Relaxed structures from a DFT study of AsH3 adsorbed on β-Si3N4(0001) with 6.0 NH2 and 6.0 NH per nm²

They can include metastable forms and reference structures, such as a clean host or a free molecule. Learned potentials proposed many of the starting structures, and made any amorphous part.

A slab (AsH48N69Si45), relaxed in r2SCAN+rVV10 with the first 60 atoms held:
163
Lattice="13.1581 0 0 -6.5791 11.3953 0 0 0 26" pbc="T T F"
H 10.907 0.976 5
H 6.859 1.361 5
H 1.971 1.461 5
H 4.328 4.775 5
H 0.28 5.159 5
H 8.55 5.26 5
H -2.251 8.573 5
H 6.859 8.957 5
H 1.971 9.058 5
H 4.546 1.866 5.36
H -0.657 2.727 5.36
H 9.268 3.005 5.359
H -2.033 5.664 5.36
H 5.922 6.525 5.36
H 2.689 6.803 5.359
H 4.546 9.463 5.36
H -0.657 10.323 5.36
H -3.89 10.602 5.359
N 8.772 0 6.197
Si 10.487 0.212 6.197
Si 7.731 1.379 6.197
Si 1.52 2.207 6.197
N -0.203 2.392 6.197
N 4.609 2.426 6.197
N 8.752 2.779 6.197
N 2.193 3.798 6.197
Si 3.908 4.011 6.197
Si 1.152 5.177 6.197
Si 8.099 6.006 6.197
N -1.97 6.225 6.197
N 6.376 6.191 6.197
N 2.173 6.577 6.197
N -4.386 7.597 6.197
Si -2.672 7.809 6.197
Si 7.731 8.975 6.197
Si 1.52 9.804 6.197
N -0.203 9.989 6.197
N 4.609 10.023 6.197
N -4.406 10.375 6.197
N 4.386 0 7.649
N 10.985 1.02 7.649
N 1.97 1.372 7.649
N 6.782 1.406 7.649
Si 5.059 1.591 7.649
Si -1.152 2.42 7.649
Si 9.251 3.586 7.649
N -2.193 3.799 7.649
N 4.406 4.818 7.649
N 0.203 5.205 7.649
N 8.549 5.171 7.649
Si -1.52 5.389 7.649
Si 5.427 6.218 7.649
Si 2.672 7.384 7.649
N 4.386 7.597 7.649
N -2.173 8.617 7.649
N 1.97 8.969 7.649
N 6.782 9.003 7.649
Si 5.059 9.188 7.649
Si -1.152 10.017 7.649
Si -3.908 11.183 7.649
N 8.772 0 9.131
Si 10.493 0.2 9.102
Si 7.738 1.39 9.102
Si 1.506 2.208 9.101
N -0.219 2.392 9.094
N 4.617 2.412 9.097
N 8.759 2.792 9.094
N 2.193 3.799 9.131
Si 3.914 3.999 9.103
Si 1.159 5.189 9.102
Si 8.084 6.007 9.102
N -1.961 6.212 9.094
N 6.36 6.19 9.095
N 2.181 6.591 9.095
N -4.386 7.597 9.131
Si -2.665 7.798 9.102
Si 7.738 8.987 9.102
Si 1.506 9.804 9.102
N -0.219 9.989 9.096
N 4.617 10.01 9.095
N -4.398 10.389 9.096
N 10.991 1.002 10.555
N 1.951 1.376 10.557
N 6.795 1.42 10.557
Si 5.075 1.586 10.558
Si -1.166 2.41 10.553
Si 9.247 3.604 10.553
N -2.193 3.8 10.643
N 4.412 4.799 10.559
N 0.217 5.22 10.557
N 8.53 5.176 10.556
Si -1.503 5.386 10.555
Si 5.416 6.206 10.557
Si 2.668 7.4 10.557
N 4.387 7.596 10.649
N -2.168 8.599 10.557
N 1.952 8.973 10.557
N 6.796 9.017 10.557
Si 5.076 9.183 10.557
Si -1.163 10.005 10.558
Si -3.912 11.199 10.557
N 4.386 -0.001 10.652
N -0.162 2.427 11.933
N 4.561 2.449 11.941
N 8.76 2.726 11.934
N -2.018 6.248 11.937
N 6.422 6.219 11.939
N 2.176 6.523 11.939
N -0.156 10.019 11.939
N 4.564 10.049 11.939
N -4.406 10.323 11.94
Si 10.479 0.227 12.019
Si 7.73 1.365 12.016
Si 1.531 2.212 12.015
Si 3.898 4.024 12.023
Si 1.145 5.162 12.02
Si 8.116 6.008 12.02
Si -2.682 7.82 12.018
Si 7.723 8.96 12.021
Si 1.539 9.807 12.02
N 8.775 0 12.181
N 2.192 3.797 12.182
N -4.386 7.598 12.184
H 4.162 1.82 12.636
H 9.515 2.683 12.617
H -0.5 3.106 12.615
H -2.434 5.615 12.619
H 2.932 6.477 12.623
H 6.081 6.894 12.623
H 4.147 9.417 12.621
H -3.655 10.286 12.627
H -0.497 10.69 12.626
N 10.918 1.13 13.426
N 6.742 1.312 13.435
N 2.057 1.376 13.437
N 4.338 4.922 13.432
N 0.144 5.091 13.428
N 8.679 5.175 13.427
N -2.231 8.715 13.427
N 6.724 8.89 13.43
N 2.099 8.976 13.428
H 1.713 0.433 13.557
H 11.897 1.34 13.558
H 6.092 2.076 13.566
H 8.367 4.224 13.561
H 5.32 5.127 13.556
H -0.525 5.836 13.561
H 1.791 8.023 13.562
H -1.248 8.9 13.563
H 6.054 9.633 13.565
H 10.49 0.805 14.282
H 7.267 1.138 14.282
H 1.931 1.919 14.282
H 3.931 4.568 14.287
H 0.642 4.885 14.283
H 8.616 5.709 14.282
H -2.669 8.403 14.283
H 7.217 8.674 14.285
H 2.035 9.51 14.284
H -2.251 11.043 14.617
As 4.338 0.669 15.731
H 3.09 0.076 16.367
H -1.342 11.198 16.605

A slab (AsH48N69Si45), relaxed in r2SCAN+rVV10 with the first 60 atoms held:
163
Lattice="13.1581 0 0 -6.5791 11.3953 0 0 0 26" pbc="T T F"
H 10.907 0.976 5
H 6.859 1.361 5
H 1.971 1.461 5
H 4.328 4.775 5
H 0.28 5.159 5
H 8.55 5.26 5
H -2.251 8.573 5
H 6.859 8.957 5
H 1.971 9.058 5
H 4.546 1.866 5.36
H -0.657 2.727 5.36
H 9.268 3.005 5.359
H -2.033 5.664 5.36
H 5.922 6.525 5.36
H 2.689 6.803 5.359
H 4.546 9.463 5.36
H -0.657 10.323 5.36
H -3.89 10.602 5.359
N 8.772 0 6.197
Si 10.487 0.212 6.197
Si 7.731 1.379 6.197
Si 1.52 2.207 6.197
N -0.203 2.392 6.197
N 4.609 2.426 6.197
N 8.752 2.779 6.197
N 2.193 3.798 6.197
Si 3.908 4.011 6.197
Si 1.152 5.177 6.197
Si 8.099 6.006 6.197
N -1.97 6.225 6.197
N 6.376 6.191 6.197
N 2.173 6.577 6.197
N -4.386 7.597 6.197
Si -2.672 7.809 6.197
Si 7.731 8.975 6.197
Si 1.52 9.804 6.197
N -0.203 9.989 6.197
N 4.609 10.023 6.197
N -4.406 10.375 6.197
N 4.386 0 7.649
N 10.985 1.02 7.649
N 1.97 1.372 7.649
N 6.782 1.406 7.649
Si 5.059 1.591 7.649
Si -1.152 2.42 7.649
Si 9.251 3.586 7.649
N -2.193 3.799 7.649
N 4.406 4.818 7.649
N 0.203 5.205 7.649
N 8.549 5.171 7.649
Si -1.52 5.389 7.649
Si 5.427 6.218 7.649
Si 2.672 7.384 7.649
N 4.386 7.597 7.649
N -2.173 8.617 7.649
N 1.97 8.969 7.649
N 6.782 9.003 7.649
Si 5.059 9.188 7.649
Si -1.152 10.017 7.649
Si -3.908 11.183 7.649
N 8.772 0 9.131
Si 10.493 0.2 9.102
Si 7.738 1.39 9.102
Si 1.506 2.208 9.101
N -0.219 2.392 9.094
N 4.617 2.412 9.096
N 8.759 2.792 9.094
N 2.193 3.799 9.131
Si 3.914 3.999 9.103
Si 1.159 5.189 9.102
Si 8.084 6.007 9.102
N -1.961 6.212 9.094
N 6.359 6.19 9.095
N 2.181 6.591 9.095
N -4.386 7.597 9.131
Si -2.665 7.797 9.102
Si 7.738 8.987 9.102
Si 1.506 9.804 9.102
N -0.219 9.989 9.096
N 4.617 10.01 9.095
N -4.398 10.389 9.096
N 10.991 1.002 10.555
N 1.951 1.376 10.557
N 6.795 1.42 10.557
Si 5.075 1.586 10.558
Si -1.166 2.41 10.553
Si 9.246 3.604 10.554
N -2.194 3.8 10.643
N 4.411 4.799 10.559
N 0.216 5.22 10.556
N 8.53 5.176 10.556
Si -1.503 5.386 10.554
Si 5.416 6.206 10.558
Si 2.668 7.4 10.557
N 4.386 7.596 10.649
N -2.168 8.599 10.557
N 1.952 8.973 10.557
N 6.796 9.017 10.557
Si 5.076 9.183 10.557
Si -1.163 10.005 10.558
Si -3.913 11.199 10.557
N 4.386 -0.001 10.652
N -0.163 2.428 11.933
N 4.561 2.449 11.941
N 8.759 2.726 11.935
N -2.018 6.248 11.937
N 6.421 6.219 11.939
N 2.176 6.523 11.939
N -0.156 10.019 11.939
N 4.564 10.049 11.939
N -4.406 10.323 11.94
Si 10.479 0.227 12.019
Si 7.73 1.365 12.016
Si 1.53 2.212 12.015
Si 3.897 4.023 12.023
Si 1.145 5.162 12.02
Si 8.116 6.008 12.02
Si -2.682 7.82 12.018
Si 7.723 8.96 12.021
Si 1.539 9.806 12.02
N 8.775 0 12.181
N 2.192 3.797 12.182
N -4.386 7.597 12.184
H 4.161 1.819 12.635
H 9.515 2.683 12.617
H -0.501 3.106 12.615
H -2.434 5.615 12.619
H 2.932 6.477 12.623
H 6.081 6.894 12.623
H 4.147 9.417 12.621
H -3.654 10.285 12.627
H -0.497 10.69 12.626
N 10.919 1.13 13.426
N 6.741 1.309 13.435
N 2.055 1.376 13.437
N 4.338 4.921 13.433
N 0.144 5.091 13.428
N 8.678 5.175 13.427
N -2.232 8.715 13.427
N 6.724 8.891 13.43
N 2.099 8.976 13.428
H 1.711 0.432 13.553
H 11.898 1.341 13.557
H 6.089 2.071 13.568
H 8.366 4.224 13.562
H 5.319 5.126 13.557
H -0.525 5.837 13.56
H 1.791 8.023 13.562
H -1.248 8.901 13.564
H 6.054 9.634 13.565
H 10.492 0.805 14.282
H 7.263 1.13 14.282
H 1.921 1.917 14.281
H 3.929 4.568 14.287
H 0.642 4.886 14.283
H 8.616 5.71 14.282
H -2.67 8.405 14.283
H 7.217 8.675 14.285
H 2.036 9.51 14.284
H -2.255 11.041 14.609
As 4.304 0.653 15.736
H 3.025 0.068 16.315
H -1.422 11.159 16.632
